Relaxed structures: CdI2 on HfNCl

In the stack, the two sheets are strained by up to about 3% to share a cell.

The stack (Cd3Cl8Hf8I6N8), relaxed in r2SCAN+rVV10:
33
Lattice="7.2474 0 0 -3.6237 6.2764 0 0 0 27.2298" pbc="T T F"
Cl 1.812 1.046 7.044
Cl 5.435 1.046 7.044
Cl 0 4.184 7.044
Cl 3.624 4.184 7.044
Hf 0 0 8.825
Hf 3.624 0 8.825
Hf -1.812 3.139 8.825
Hf 1.812 3.138 8.825
N 0 2.092 9.255
N 3.624 2.092 9.255
N -1.812 5.231 9.254
N 1.812 5.23 9.255
N 0 -0.001 10.958
N -1.812 3.14 10.958
N 1.811 3.138 10.959
N 0 6.276 10.958
Hf -0.001 2.092 11.386
Hf 3.624 2.092 11.385
Hf -1.812 5.231 11.387
Hf 1.812 5.23 11.386
Cl 1.814 1.038 13.16
Cl 5.439 1.054 13.153
Cl 0.002 4.185 13.174
Cl 3.616 4.184 13.167
I 1.516 2.269 16.748
I -2.101 4.355 16.744
I 5.139 0.162 16.755
Cd 0.311 0.17 18.503
Cd 3.934 2.262 18.504
Cd 0.31 4.354 18.504
I 2.725 0.171 20.258
I -0.898 2.262 20.258
I 2.727 4.354 20.259
